Relaxed structures from a DFT study of Fe on B's site in BN (F-43m)

They can include metastable forms and reference structures, such as a clean host or a free molecule. Learned potentials proposed many of the starting structures, and made any amorphous part.

A periodic cell (B127FeN128, charge +1), relaxed in HSE06:
256
Lattice="-7.1926 7.1926 7.1926 7.1926 -7.1926 7.1926 7.1926 7.1926 -7.1926" pbc="T T T"
B 7.19 5.354 -5.354
B 5.354 7.19 -5.354
N 4.494 4.494 -4.494
N 8.094 4.476 -4.476
N 6.292 6.292 -4.491
N 4.476 8.095 -4.476
B 3.596 3.596 -3.596
B 7.191 3.584 -3.584
B 5.389 5.389 -3.587
B 3.584 7.191 -3.584
N 4.499 2.699 -2.699
N 8.09 2.692 -2.692
N 2.699 4.499 -2.699
N 6.293 4.494 -2.694
N 4.494 6.293 -2.694
N 2.692 8.091 -2.692
B 3.609 1.803 -1.803
B 7.192 1.795 -1.795
B 10.78 1.803 -1.803
B 1.803 3.609 -1.803
B 5.396 3.597 -1.795
B 8.988 3.596 -1.796
B 3.597 5.396 -1.795
B 7.192 5.394 -1.795
B 1.795 7.192 -1.795
B 5.394 7.192 -1.795
B 3.596 8.988 -1.796
B 1.803 10.78 -1.803
N 0.996 0.997 -0.997
N 4.497 0.9 -0.899
N 8.091 0.898 -0.898
N 11.683 0.9 -0.9
N 2.716 2.717 -0.902
N 6.293 2.697 -0.898
N 9.887 2.699 -0.899
N 0.899 4.497 -0.9
N 4.5 4.5 -0.898
N 8.091 4.496 -0.899
N 2.697 6.294 -0.898
N 6.294 6.294 -0.899
N 0.898 8.091 -0.898
N 4.496 8.091 -0.899
N 2.699 9.887 -0.899
N 0.9 11.683 -0.9
Fe 0 0 0
B 3.605 0 0
B 7.192 0 0
B 10.78 0 0
B 1.838 1.838 0.003
B 5.397 1.799 0.001
B 8.988 1.799 -0.001
B 0 3.605 0
B 3.608 3.609 0.002
B 7.193 3.596 0
B 1.799 5.398 0.001
B 5.397 5.397 0.001
B 0 7.193 0
B 3.596 7.193 0
B 1.799 8.988 -0.001
B 0 10.78 0
N 4.497 -0.9 0.9
N 8.091 -0.898 0.898
N 11.683 -0.9 0.9
N 2.702 0.9 0.9
N 6.294 0.898 0.898
N 9.888 0.899 0.9
N 0.9 2.702 0.9
N 4.498 2.699 0.9
N 8.091 2.697 0.898
N -0.9 4.497 0.9
N 2.699 4.498 0.9
N 6.294 4.496 0.899
N 0.898 6.294 0.898
N 4.496 6.294 0.899
N -0.898 8.091 0.898
N 2.697 8.092 0.898
N 0.899 9.888 0.9
N -0.9 11.683 0.9
N 0.997 -0.997 0.997
N -0.997 0.997 0.997
B 3.609 -1.803 1.803
B 7.192 -1.795 1.796
B 10.78 -1.803 1.803
B 1.838 0.003 1.838
B 5.397 0.001 1.799
B 8.988 -0.001 1.799
B 0.003 1.838 1.838
B 3.605 1.803 1.803
B 7.193 1.795 1.795
B 10.776 1.803 1.803
B -1.803 3.609 1.803
B 1.803 3.605 1.803
B 5.397 3.596 1.796
B 8.989 3.597 1.796
B 0.001 5.398 1.799
B 3.596 5.397 1.796
B 7.193 5.394 1.795
B -1.796 7.192 1.795
B 1.795 7.193 1.795
B 5.394 7.193 1.795
B -0.001 8.988 1.799
B 3.597 8.989 1.796
B -1.804 10.78 1.803
B 1.803 10.776 1.803
N 4.499 -2.699 2.699
N 8.09 -2.693 2.693
N 2.716 -0.902 2.717
N 6.293 -0.898 2.697
N 9.887 -0.9 2.699
N 0.9 0.9 2.702
N 4.498 0.899 2.699
N 8.091 0.898 2.697
N -0.902 2.717 2.717
N 2.698 2.698 2.698
N 6.294 2.692 2.693
N 9.886 2.699 2.699
N -2.699 4.499 2.699
N 0.899 4.498 2.699
N 4.494 4.494 2.694
N 8.092 4.494 2.695
N -0.898 6.294 2.697
N 2.692 6.295 2.693
N 6.293 6.293 2.696
N -2.693 8.091 2.693
N 0.898 8.092 2.697
N 4.494 8.092 2.695
N -0.9 9.887 2.699
N 2.699 9.886 2.699
B 3.596 -3.596 3.596
B 7.191 -3.584 3.584
B 1.803 -1.803 3.61
B 5.396 -1.796 3.597
B 8.988 -1.796 3.596
B 0 0 3.606
B 3.608 0.002 3.609
B 7.193 0 3.596
B -1.803 1.803 3.609
B 1.803 1.803 3.605
B 5.397 1.796 3.596
B 8.989 1.795 3.597
B -3.596 3.596 3.596
B 0.002 3.609 3.609
B 3.596 3.597 3.597
B 7.194 3.584 3.584
B -1.796 5.396 3.597
B 1.796 5.397 3.596
B 5.39 5.39 3.583
B -3.584 7.191 3.584
B 0 7.193 3.596
B 3.584 7.194 3.584
B -1.796 8.988 3.596
B 1.795 8.989 3.597
N 4.494 -4.494 4.494
N 8.094 -4.476 4.476
N 2.699 -2.699 4.499
N 6.293 -2.695 4.494
N 0.899 -0.9 4.497
N 4.5 -0.898 4.5
N 8.091 -0.899 4.496
N -0.9 0.9 4.497
N 2.699 0.899 4.498
N 6.294 0.899 4.496
N -2.699 2.699 4.499
N 0.899 2.699 4.498
N 4.494 2.694 4.494
N 8.092 2.694 4.494
N -4.494 4.494 4.494
N -0.898 4.5 4.5
N 2.694 4.494 4.494
N 6.291 4.476 4.476
N -2.695 6.293 4.494
N 0.899 6.294 4.496
N 4.476 6.291 4.476
N -4.476 8.095 4.476
N -0.899 8.091 4.496
N 2.694 8.092 4.494
B 7.19 -5.354 5.354
B 5.389 -3.588 5.389
B 3.597 -1.796 5.396
B 7.192 -1.795 5.394
B 1.799 0.001 5.398
B 5.397 0 5.397
B 0.001 1.799 5.398
B 3.596 1.796 5.397
B 7.193 1.795 5.394
B -1.796 3.597 5.396
B 1.796 3.596 5.397
B 5.39 3.583 5.39
B -3.588 5.389 5.389
B 0 5.397 5.397
B 3.583 5.39 5.39
B 7.195 5.354 5.354
B -5.354 7.19 5.354
B -1.795 7.192 5.394
B 1.795 7.193 5.394
B 5.354 7.195 5.354
N 6.196 6.196 6.196
N 6.292 -4.491 6.292
N 4.494 -2.695 6.293
N 2.697 -0.898 6.294
N 6.294 -0.899 6.294
N 0.898 0.898 6.294
N 4.496 0.899 6.295
N -0.898 2.697 6.294
N 2.692 2.692 6.295
N 6.293 2.696 6.293
N -2.695 4.494 6.293
N 0.899 4.496 6.295
N 4.476 4.476 6.291
N -4.491 6.292 6.293
N -0.899 6.294 6.295
N 2.696 6.293 6.293
B 5.354 -5.354 7.19
B 3.584 -3.584 7.191
B 1.795 -1.795 7.192
B 5.394 -1.795 7.192
B 0 0 7.193
B 3.596 0 7.193
B -1.796 1.795 7.192
B 1.795 1.795 7.193
B 5.394 1.795 7.193
B -3.584 3.584 7.191
B 0 3.596 7.193
B 3.584 3.584 7.195
B -5.354 5.354 7.19
B -1.795 5.394 7.192
B 1.795 5.394 7.193
B 5.354 5.354 7.196
N 4.476 -4.476 8.095
N 2.692 -2.693 8.091
N 0.898 -0.898 8.091
N 4.496 -0.899 8.091
N -0.898 0.898 8.091
N 2.697 0.898 8.092
N -2.693 2.692 8.091
N 0.898 2.697 8.092
N 4.494 2.694 8.092
N -4.476 4.476 8.095
N -0.899 4.496 8.091
N 2.694 4.494 8.092
B 3.596 -1.796 8.988
B 1.799 -0.001 8.988
B -0.001 1.799 8.988
B 3.597 1.795 8.989
B -1.796 3.596 8.988
B 1.795 3.597 8.989
N 2.699 -0.9 9.887
N 0.899 0.9 9.889
N -0.9 2.699 9.887
N 2.698 2.699 9.886
B 1.803 -1.803 10.78
B 0 0 10.78
B -1.803 1.803 10.78
B 1.803 1.803 10.776
N 0.9 -0.9 11.683
N -0.9 0.9 11.683

A periodic cell (B127FeN128, net moment 5 μB), relaxed in HSE06:
256
Lattice="-7.1926 7.1926 7.1926 7.1926 -7.1926 7.1926 7.1926 7.1926 -7.1926" pbc="T T T"
B 7.212 5.355 -5.355
B 5.355 7.212 -5.355
N 4.497 4.498 -4.498
N 8.097 4.462 -4.462
N 6.295 6.295 -4.49
N 4.461 8.098 -4.462
B 3.6 3.601 -3.601
B 7.196 3.581 -3.581
B 5.395 5.395 -3.594
B 3.581 7.196 -3.581
N 4.504 2.703 -2.703
N 8.092 2.688 -2.688
N 2.702 4.504 -2.703
N 6.295 4.495 -2.694
N 4.494 6.296 -2.694
N 2.688 8.092 -2.688
B 3.612 1.807 -1.807
B 7.193 1.794 -1.794
B 10.786 1.798 -1.798
B 1.807 3.612 -1.807
B 5.399 3.6 -1.798
B 8.99 3.593 -1.793
B 3.6 5.399 -1.798
B 7.193 5.394 -1.796
B 1.794 7.193 -1.794
B 5.394 7.194 -1.796
B 3.592 8.991 -1.793
B 1.797 10.786 -1.798
N 1.042 1.042 -1.042
N 4.498 0.901 -0.901
N 8.091 0.897 -0.897
N 11.683 0.898 -0.898
N 2.731 2.731 -0.905
N 6.294 2.697 -0.898
N 9.887 2.698 -0.897
N 0.901 4.498 -0.901
N 4.505 4.505 -0.899
N 8.091 4.496 -0.898
N 2.697 6.294 -0.898
N 6.295 6.295 -0.899
N 0.897 8.091 -0.897
N 4.495 8.091 -0.898
N 2.698 9.887 -0.897
N 0.897 11.683 -0.898
Fe 0 0 0
B 3.601 0 0
B 7.192 0 0
B 10.784 0 0
B 1.838 1.838 -0.02
B 5.396 1.798 -0.001
B 8.989 1.798 0.001
B 0 3.601 0
B 3.611 3.611 -0.003
B 7.192 3.596 0
B 1.798 5.396 -0.001
B 5.398 5.399 -0.001
B 0 7.193 0
B 3.596 7.193 0
B 1.798 8.989 0.001
B 0 10.784 0
N 4.498 -0.901 0.901
N 8.091 -0.897 0.897
N 11.683 -0.898 0.898
N 2.702 0.898 0.898
N 6.294 0.897 0.897
N 9.887 0.901 0.901
N 0.897 2.702 0.898
N 4.498 2.698 0.897
N 8.091 2.697 0.899
N -0.901 4.498 0.901
N 2.698 4.498 0.897
N 6.294 4.496 0.898
N 0.897 6.294 0.897
N 4.495 6.294 0.898
N -0.897 8.091 0.897
N 2.697 8.091 0.899
N 0.901 9.887 0.901
N -0.898 11.683 0.898
N 1.042 -1.042 1.042
N -1.042 1.042 1.042
B 3.612 -1.807 1.808
B 7.193 -1.794 1.794
B 10.786 -1.798 1.798
B 1.838 -0.02 1.838
B 5.396 -0.001 1.799
B 8.989 0.001 1.799
B -0.02 1.838 1.838
B 3.599 1.798 1.798
B 7.192 1.794 1.794
B 10.773 1.807 1.808
B -1.808 3.612 1.808
B 1.797 3.599 1.798
B 5.394 3.593 1.794
B 8.986 3.6 1.798
B -0.001 5.396 1.799
B 3.592 5.395 1.794
B 7.192 5.394 1.797
B -1.794 7.193 1.794
B 1.794 7.192 1.794
B 5.394 7.192 1.797
B 0.001 8.989 1.799
B 3.6 8.986 1.798
B -1.798 10.786 1.798
B 1.807 10.773 1.808
N 4.504 -2.703 2.703
N 8.092 -2.688 2.688
N 2.731 -0.905 2.731
N 6.294 -0.899 2.697
N 9.887 -0.897 2.698
N 0.897 0.898 2.703
N 4.498 0.897 2.698
N 8.091 0.898 2.697
N -0.905 2.731 2.731
N 2.695 2.695 2.695
N 6.293 2.688 2.688
N 9.881 2.703 2.703
N -2.703 4.504 2.703
N 0.897 4.498 2.698
N 4.49 4.49 2.689
N 8.09 4.495 2.695
N -0.899 6.294 2.697
N 2.688 6.293 2.688
N 6.291 6.291 2.694
N -2.688 8.092 2.688
N 0.898 8.091 2.697
N 4.494 8.09 2.695
N -0.897 9.887 2.698
N 2.702 9.881 2.703
B 3.6 -3.601 3.601
B 7.196 -3.581 3.581
B 1.807 -1.807 3.612
B 5.399 -1.798 3.6
B 8.99 -1.794 3.593
B 0 0 3.601
B 3.611 -0.003 3.612
B 7.192 0 3.596
B -1.808 1.807 3.612
B 1.797 1.798 3.599
B 5.394 1.793 3.593
B 8.986 1.798 3.6
B -3.601 3.601 3.601
B -0.003 3.611 3.612
B 3.592 3.592 3.592
B 7.189 3.581 3.581
B -1.798 5.399 3.6
B 1.793 5.395 3.593
B 5.385 5.385 3.581
B -3.581 7.196 3.581
B 0 7.193 3.596
B 3.581 7.189 3.581
B -1.794 8.991 3.593
B 1.798 8.986 3.6
N 4.497 -4.498 4.498
N 8.097 -4.462 4.462
N 2.702 -2.703 4.504
N 6.295 -2.695 4.495
N 0.901 -0.901 4.499
N 4.505 -0.899 4.505
N 8.091 -0.898 4.496
N -0.901 0.901 4.499
N 2.698 0.897 4.498
N 6.294 0.898 4.496
N -2.703 2.703 4.504
N 0.897 2.698 4.498
N 4.49 2.688 4.49
N 8.09 2.694 4.495
N -4.498 4.498 4.498
N -0.9 4.505 4.505
N 2.688 4.49 4.49
N 6.287 4.462 4.462
N -2.695 6.295 4.495
N 0.898 6.294 4.496
N 4.461 6.288 4.462
N -4.462 8.098 4.462
N -0.898 8.091 4.496
N 2.694 8.09 4.495
B 7.212 -5.355 5.355
B 5.395 -3.594 5.395
B 3.6 -1.798 5.399
B 7.193 -1.797 5.394
B 1.798 -0.001 5.396
B 5.398 -0.001 5.399
B -0.001 1.798 5.396
B 3.592 1.793 5.395
B 7.192 1.797 5.394
B -1.798 3.6 5.399
B 1.793 3.593 5.395
B 5.385 3.58 5.385
B -3.594 5.395 5.395
B -0.001 5.399 5.399
B 3.58 5.385 5.385
B 7.173 5.355 5.355
B -5.355 7.212 5.355
B -1.797 7.194 5.394
B 1.796 7.192 5.394
B 5.355 7.173 5.355
N 6.15 6.151 6.151
N 6.295 -4.49 6.295
N 4.494 -2.695 6.296
N 2.697 -0.899 6.295
N 6.295 -0.899 6.296
N 0.897 0.897 6.294
N 4.495 0.898 6.294
N -0.899 2.697 6.295
N 2.688 2.688 6.293
N 6.291 2.694 6.292
N -2.695 4.495 6.296
N 0.898 4.496 6.294
N 4.461 4.462 6.288
N -4.49 6.295 6.295
N -0.899 6.295 6.296
N 2.694 6.291 6.292
B 5.355 -5.355 7.213
B 3.581 -3.581 7.196
B 1.794 -1.794 7.194
B 5.394 -1.797 7.194
B 0 0 7.193
B 3.596 0 7.193
B -1.794 1.794 7.194
B 1.794 1.794 7.192
B 5.394 1.797 7.192
B -3.581 3.581 7.196
B 0 3.596 7.193
B 3.581 3.581 7.19
B -5.355 5.355 7.213
B -1.797 5.394 7.194
B 1.796 5.394 7.192
B 5.355 5.355 7.173
N 4.461 -4.462 8.098
N 2.688 -2.688 8.092
N 0.897 -0.897 8.091
N 4.495 -0.898 8.091
N -0.897 0.897 8.091
N 2.697 0.898 8.091
N -2.688 2.688 8.092
N 0.898 2.697 8.091
N 4.494 2.694 8.09
N -4.462 4.462 8.098
N -0.898 4.496 8.091
N 2.694 4.495 8.09
B 3.592 -1.794 8.991
B 1.798 0.001 8.989
B 0.001 1.798 8.989
B 3.6 1.798 8.986
B -1.794 3.593 8.991
B 1.798 3.6 8.986
N 2.698 -0.897 9.887
N 0.901 0.901 9.887
N -0.897 2.698 9.887
N 2.702 2.703 9.881
B 1.797 -1.798 10.786
B 0 0 10.784
B -1.798 1.798 10.786
B 1.807 1.807 10.773
N 0.897 -0.898 11.683
N -0.898 0.898 11.683

A periodic cell (B127FeN128, charge -1, net moment 4 μB), relaxed in HSE06:
256
Lattice="-7.1926 7.1926 7.1926 7.1926 -7.1926 7.1926 7.1926 7.1926 -7.1926" pbc="T T T"
B 5.369 7.226 -5.37
N 4.499 4.5 -4.5
N 8.099 4.453 -4.454
N 6.297 6.297 -4.491
N 4.458 8.101 -4.458
B 3.603 3.604 -3.604
B 7.198 3.58 -3.581
B 5.4 5.4 -3.6
B 9 5.382 -3.582
B 3.583 7.2 -3.583
N 4.506 2.705 -2.705
N 8.092 2.685 -2.684
N 2.705 4.508 -2.705
N 6.296 4.495 -2.695
N 4.495 6.298 -2.695
N 8.093 6.29 -2.694
N 2.686 8.093 -2.686
N 2.691 11.693 -2.692
B 3.609 1.81 -1.808
B 7.193 1.793 -1.793
B 10.792 1.792 -1.792
B 1.809 3.613 -1.809
B 5.399 3.602 -1.8
B 8.992 3.591 -1.792
B 3.601 5.401 -1.801
B 7.194 5.395 -1.799
B 1.793 7.195 -1.794
B 5.394 7.195 -1.799
B 3.59 8.993 -1.792
B 1.792 10.79 -1.792
N 1.051 1.064 -1.051
N 4.497 0.902 -0.901
N 8.091 0.896 -0.896
N 11.683 0.896 -0.894
N 2.737 2.74 -0.907
N 6.294 2.697 -0.898
N 9.887 2.698 -0.895
N 0.901 4.501 -0.902
N 4.507 4.508 -0.9
N 8.09 4.495 -0.897
N 2.697 6.296 -0.899
N 6.295 6.296 -0.899
N 0.896 8.091 -0.896
N 4.495 8.091 -0.897
N 2.697 9.886 -0.895
N 0.895 11.679 -0.896
Fe -0.001 0 0
B 3.592 0 0
B 7.191 0 0
B 10.791 0 0
B 1.827 1.831 -0.033
B 5.392 1.798 -0.002
B 8.99 1.798 0.003
B -0.001 3.597 0
B 3.61 3.612 -0.006
B 7.191 3.596 0
B 1.797 5.395 -0.002
B 5.398 5.399 -0.001
B -0.001 7.193 0
B 3.596 7.193 0
B 1.797 8.99 0.003
B -0.001 10.788 0
B 3.61 10.773 0.007
B 1.827 12.554 0.034
N 4.497 -0.902 0.902
N 8.091 -0.896 0.897
N 11.683 -0.896 0.895
N 2.7 0.896 0.895
N 6.292 0.896 0.897
N 9.886 0.902 0.902
N 0.895 2.706 0.897
N 4.496 2.698 0.896
N 8.089 2.697 0.899
N -0.904 4.501 0.903
N 2.697 4.499 0.896
N 6.293 4.495 0.898
N 0.896 6.294 0.897
N 4.495 6.294 0.898
N -0.898 8.091 0.897
N 2.697 8.09 0.9
N 0.901 9.885 0.903
N 2.737 11.646 0.908
N -0.898 11.679 0.897
N -1.053 1.064 1.052
N 1.051 13.322 1.052
B 3.609 -1.81 1.809
B 7.193 -1.793 1.794
B 10.792 -1.792 1.792
B 1.821 -0.034 1.823
B 5.392 -0.002 1.798
B 8.991 0.002 1.798
B -0.035 1.831 1.829
B 3.591 1.792 1.792
B 7.19 1.793 1.794
B 10.774 1.81 1.809
B -1.811 3.613 1.81
B 1.792 3.595 1.793
B 5.391 3.591 1.792
B 8.983 3.602 1.801
B -0.003 5.395 1.799
B 3.59 5.393 1.793
B 7.189 5.395 1.799
B -1.796 7.195 1.795
B 1.793 7.191 1.795
B 5.394 7.19 1.8
B 0.001 8.99 1.799
B 3.601 8.984 1.801
B -1.794 10.79 1.793
B 1.809 10.773 1.81
B 0.032 12.554 1.829
N 4.506 -2.705 2.706
N 8.092 -2.685 2.685
N 2.733 -0.908 2.734
N 6.294 -0.899 2.697
N 9.887 -0.895 2.697
N 0.893 0.896 2.701
N 4.496 0.895 2.697
N 8.089 0.899 2.697
N -0.908 2.74 2.738
N 2.691 2.693 2.693
N 6.291 2.685 2.685
N 9.877 2.705 2.706
N -2.707 4.508 2.706
N 0.894 4.499 2.698
N 4.486 4.487 2.686
N 8.087 4.495 2.696
N -0.9 6.296 2.698
N 2.686 6.292 2.687
N 6.29 6.29 2.695
N -2.688 8.093 2.687
N 0.898 8.09 2.699
N 4.495 8.088 2.696
N -0.897 9.886 2.698
N 2.705 9.877 2.706
B 3.603 -3.604 3.605
B 7.198 -3.58 3.582
B 5.399 -1.8 3.602
B 8.992 -1.791 3.591
B -0.001 0 3.594
B 3.608 -0.007 3.609
B 7.191 0 3.596
B -1.81 1.81 3.61
B 1.791 1.792 3.592
B 5.39 1.791 3.591
B 8.984 1.8 3.602
B -3.605 3.604 3.605
B -0.008 3.612 3.612
B 3.587 3.588 3.589
B 7.185 3.58 3.582
B -1.802 5.401 3.603
B 1.791 5.393 3.592
B 5.383 5.382 3.583
B 8.983 5.4 3.601
B -3.585 7.2 3.584
B -0.001 7.193 3.597
B 3.583 7.185 3.584
B -1.794 8.993 3.592
B 1.8 8.984 3.603
N 4.499 -4.5 4.501
N 8.099 -4.453 4.455
N 2.704 -2.705 4.507
N 6.296 -2.694 4.495
N 4.505 -0.9 4.506
N 8.091 -0.897 4.495
N -0.903 0.902 4.499
N 2.695 0.895 4.497
N 6.292 0.897 4.495
N -2.706 2.705 4.507
N 0.894 2.698 4.498
N 4.486 2.685 4.487
N 8.087 2.694 4.495
N -0.902 4.508 4.508
N 2.685 4.487 4.488
N 6.284 4.453 4.455
N -2.697 6.298 4.497
N 0.897 6.294 4.496
N 4.458 6.285 4.459
N 8.086 6.297 4.492
N -4.46 8.101 4.459
N -0.899 8.091 4.496
N 2.695 8.088 4.497
B 7.225 -5.361 5.365
B 5.399 -3.598 5.4
B 3.6 -1.8 5.401
B 7.194 -1.798 5.395
B 1.796 -0.002 5.394
B 5.397 -0.002 5.399
B -0.003 1.798 5.394
B 3.589 1.791 5.392
B 7.189 1.798 5.395
B -1.802 3.602 5.401
B 1.791 3.591 5.393
B 5.382 3.58 5.383
B -3.602 5.4 5.401
B -0.003 5.399 5.4
B 3.582 5.382 5.384
B 7.158 5.361 5.365
B -5.371 7.226 5.371
B -1.8 7.195 5.396
B 1.798 7.19 5.396
B 5.369 7.159 5.371
N 6.14 6.129 6.141
N 6.295 -4.486 6.296
N 4.493 -2.694 6.297
N 2.696 -0.899 6.295
N 6.295 -0.898 6.296
N 0.895 0.896 6.294
N 4.493 0.897 6.294
N -0.9 2.697 6.295
N 2.684 2.685 6.292
N 6.289 2.692 6.291
N -2.696 4.495 6.298
N 0.897 4.495 6.294
N 4.454 4.453 6.286
N -4.493 6.297 6.299
N -0.9 6.296 6.297
N 2.693 6.29 6.291
B 5.363 -5.361 7.226
B 3.58 -3.58 7.2
B 1.792 -1.793 7.195
B 5.393 -1.798 7.195
B -0.001 0 7.193
B 3.594 0 7.193
B -1.794 1.793 7.195
B 1.792 1.793 7.191
B 5.393 1.798 7.191
B -0.001 3.596 7.193
B 3.58 3.58 7.186
B -1.8 5.395 7.195
B 1.798 5.395 7.191
B 5.363 5.361 7.16
N 4.454 -4.453 8.1
N 2.684 -2.685 8.094
N 0.895 -0.896 8.092
N 4.493 -0.897 8.092
N -0.897 0.896 8.092
N 2.696 0.899 8.091
N -2.686 2.685 8.094
N 0.898 2.697 8.091
N 4.493 2.694 8.089
N -0.899 4.495 8.092
N 2.694 4.495 8.088
B 3.589 -1.791 8.994
B 1.796 0.002 8.992
B 0.001 1.798 8.992
B 3.6 1.8 8.986
B -1.793 3.591 8.994
B 1.799 3.602 8.985
N 2.695 -0.895 9.889
N 0.901 0.902 9.887
N -0.896 2.698 9.888
N 2.704 2.705 9.879
B -0.001 0 10.793
B -1.793 1.792 10.794
B 1.808 1.81 10.776
N -0.896 0.896 11.685
